Relaxed surfaces of Hg3ZnSe4 (I-42m)

Miller indices refer to the conventional cell with roughly a = 6.1 Å, c = 12.2 Å. A slab's termination, or an adsorbate's site, needn't be the most stable one. Unless it was free, the lattice is the bulk crystal's, which may come from another functional.

A (001) slab (9 Hg, 12 Se and 3 Zn atoms), relaxed in r2SCAN+rVV10:
24
Lattice="6.0175 0 0 0 6.0175 0 0 0 32.151" pbc="T T F"
Hg 0 3.009 8.359
Se 1.621 1.183 8.56
Se 4.397 4.835 8.56
Zn 0 0 10.035
Hg 3.009 3.009 10.055
Se 4.644 1.442 11.493
Se 1.374 4.576 11.493
Hg 3.009 0 12.993
Hg 0 3.009 13.155
Se 1.623 1.573 14.657
Se 4.395 4.444 14.657
Hg 0 0 16.075
Zn 3.009 3.009 16.075
Se 4.395 1.573 17.494
Se 1.623 4.444 17.494
Hg 0 3.009 18.996
Hg 3.009 0 19.158
Se 1.374 1.442 20.658
Se 4.644 4.576 20.658
Zn 0 0 22.116
Hg 3.009 3.009 22.096
Se 4.397 1.183 23.591
Se 1.621 4.835 23.591
Hg 0 3.009 23.791

A (001) slab (9 Hg, 12 Se and 3 Zn atoms), relaxed in r2SCAN+rVV10 with the first 12 atoms held:
24
Lattice="6.0175 0 0 0 6.0175 0 0 0 30.7333" pbc="T T F"
Se 1.598 1.598 11.656
Se 4.42 4.42 11.656
Hg 0 0 13.074
Zn 3.009 3.009 13.074
Se 4.42 1.598 14.491
Se 1.598 4.42 14.491
Hg 3.009 0 16.075
Hg 0 3.009 16.075
Se 1.411 1.411 17.66
Se 4.607 4.607 17.66
Zn 0 0 19.077
Hg 3.009 3.009 19.077
Hg 3.009 3.009 5.434
Zn 0 0 8.369
Se 4.422 1.595 8.403
Se 1.595 4.422 8.403
Hg 3.009 0 10.057
Hg 0 3.009 10.057
Se 4.632 1.386 20.485
Se 1.386 4.632 20.485
Hg 3.009 0 22.098
Hg 0 3.009 22.098
Se 2.165 2.165 23.569
Se 3.852 3.852 23.569

A (110) slab (9 Hg, 12 Se and 3 Zn atoms), relaxed in r2SCAN+rVV10 with the first 8 atoms held:
24
Lattice="7.3586 0 0 -2.4378 6.9431 0 0 0 24.9098" pbc="T T F"
Se 6.202 0.82 11.325
Hg 3.679 0 11.457
Hg -1.219 3.472 11.457
Se 1.304 4.291 11.59
Hg 0 0 13.585
Se 2.463 1.024 13.585
Zn 2.46 3.472 13.585
Se 4.771 4.28 13.585
Se 1.319 4.28 6.903
Se 6.311 0.743 7.159
Hg -0.91 3.257 7.753
Hg 1.546 6.722 7.753
Zn 7.313 0.032 9.249
Hg 2.337 3.559 9.212
Se 2.271 0.867 9.368
Se 4.855 4.513 9.368
Se 1.258 4.324 15.533
Hg 3.558 0.029 15.846
Se 6.114 0.882 15.783
Hg 6.072 3.577 15.846
Zn -2.177 6.758 17.278
Hg 2.819 3.217 17.363
Se 2.325 0.759 18.057
Se 4.975 4.498 18.057

A (102) slab (15 Hg, 20 Se and 5 Zn atoms), relaxed in r2SCAN+rVV10:
40
Lattice="6.0175 0 0 0 17.0005 0 0 0 22.8901" pbc="T T F"
Se 4.487 8.503 6.871
Se 4.479 12.94 7
Se 4.398 16.826 6.992
Se 4.703 4.228 7.142
Hg 3.367 2.094 7.72
Hg 3.311 6.344 7.738
Hg 3.366 10.702 7.67
Zn 3.298 14.861 7.782
Hg 5.827 8.514 9.127
Zn 5.913 4.227 9.247
Hg 5.864 12.731 9.24
Hg 5.855 16.996 9.167
Se 1.312 2.216 9.332
Se 1.27 6.268 9.344
Se 1.476 14.873 9.298
Se 1.459 10.604 9.453
Se 4.566 4.238 11.33
Hg 2.941 2.11 11.445
Hg 2.984 6.372 11.394
Se 4.364 8.64 11.407
Zn 2.883 10.611 11.445
Se 4.364 12.581 11.483
Hg 2.984 14.849 11.497
Se 4.566 16.983 11.56
Se 1.459 10.618 13.437
Se 1.27 14.953 13.546
Se 1.312 2.004 13.559
Se 1.476 6.348 13.592
Zn 5.913 16.994 13.643
Hg 5.855 4.225 13.724
Hg 5.864 8.49 13.65
Hg 5.827 12.707 13.764
Zn 3.298 6.361 15.108
Hg 3.367 2.127 15.17
Hg 3.366 10.519 15.22
Hg 3.311 14.877 15.152
Se 4.703 16.993 15.748
Se 4.398 4.395 15.898
Se 4.479 8.282 15.89
Se 4.487 12.718 16.019

A (101) slab (18 Hg, 24 Se and 6 Zn atoms), relaxed in r2SCAN+rVV10:
48
Lattice="6.0175 0 0 0 13.4308 0 0 0 30.2792" pbc="T T F"
Se 4.948 4.712 7.524
Se 1.771 11.22 7.753
Hg 5.973 12.79 8.214
Hg 3.096 3.857 8.813
Se 1.584 7.142 8.845
Se 4.122 0.714 9.102
Hg 0.303 9.315 9.08
Zn 5.965 5.446 9.545
Zn 2.967 12.057 9.741
Se 1.269 3.459 10.472
Se 4.35 10.152 10.5
Hg 2.883 7.838 10.976
Hg 5.852 1.167 11.097
Se 4.655 5.985 11.605
Se 1.539 12.655 11.668
Hg 2.956 4.091 12.435
Hg 5.973 10.665 12.595
Se 4.599 2.097 13.241
Se 1.641 8.715 13.198
Hg 2.988 0.077 13.731
Hg 0.008 6.689 13.756
Se 1.42 4.578 14.555
Se 4.353 11.341 14.555
Zn 3.012 9.378 15.118
Zn 0.003 2.68 15.161
Se 1.344 0.717 15.724
Se 4.429 7.48 15.725
Hg 3.017 5.369 16.523
Hg 5.996 11.981 16.548
Se 1.59 9.961 17.038
Se 4.649 3.343 17.081
Hg 2.964 1.393 17.684
Hg 5.965 7.967 17.844
Se 4.547 12.834 18.611
Se 1.647 6.073 18.674
Hg 2.843 10.891 19.182
Hg 5.892 4.22 19.304
Se 1.341 1.906 19.779
Se 4.278 8.599 19.807
Zn 5.976 0.001 20.539
Zn 2.956 6.612 20.735
Hg 3.312 2.743 21.2
Se 1.114 11.344 21.178
Se 4.593 4.916 21.434
Hg 0.087 8.201 21.466
Hg 2.964 12.698 22.065
Se 4.78 0.838 22.526
Se 1.94 7.346 22.755
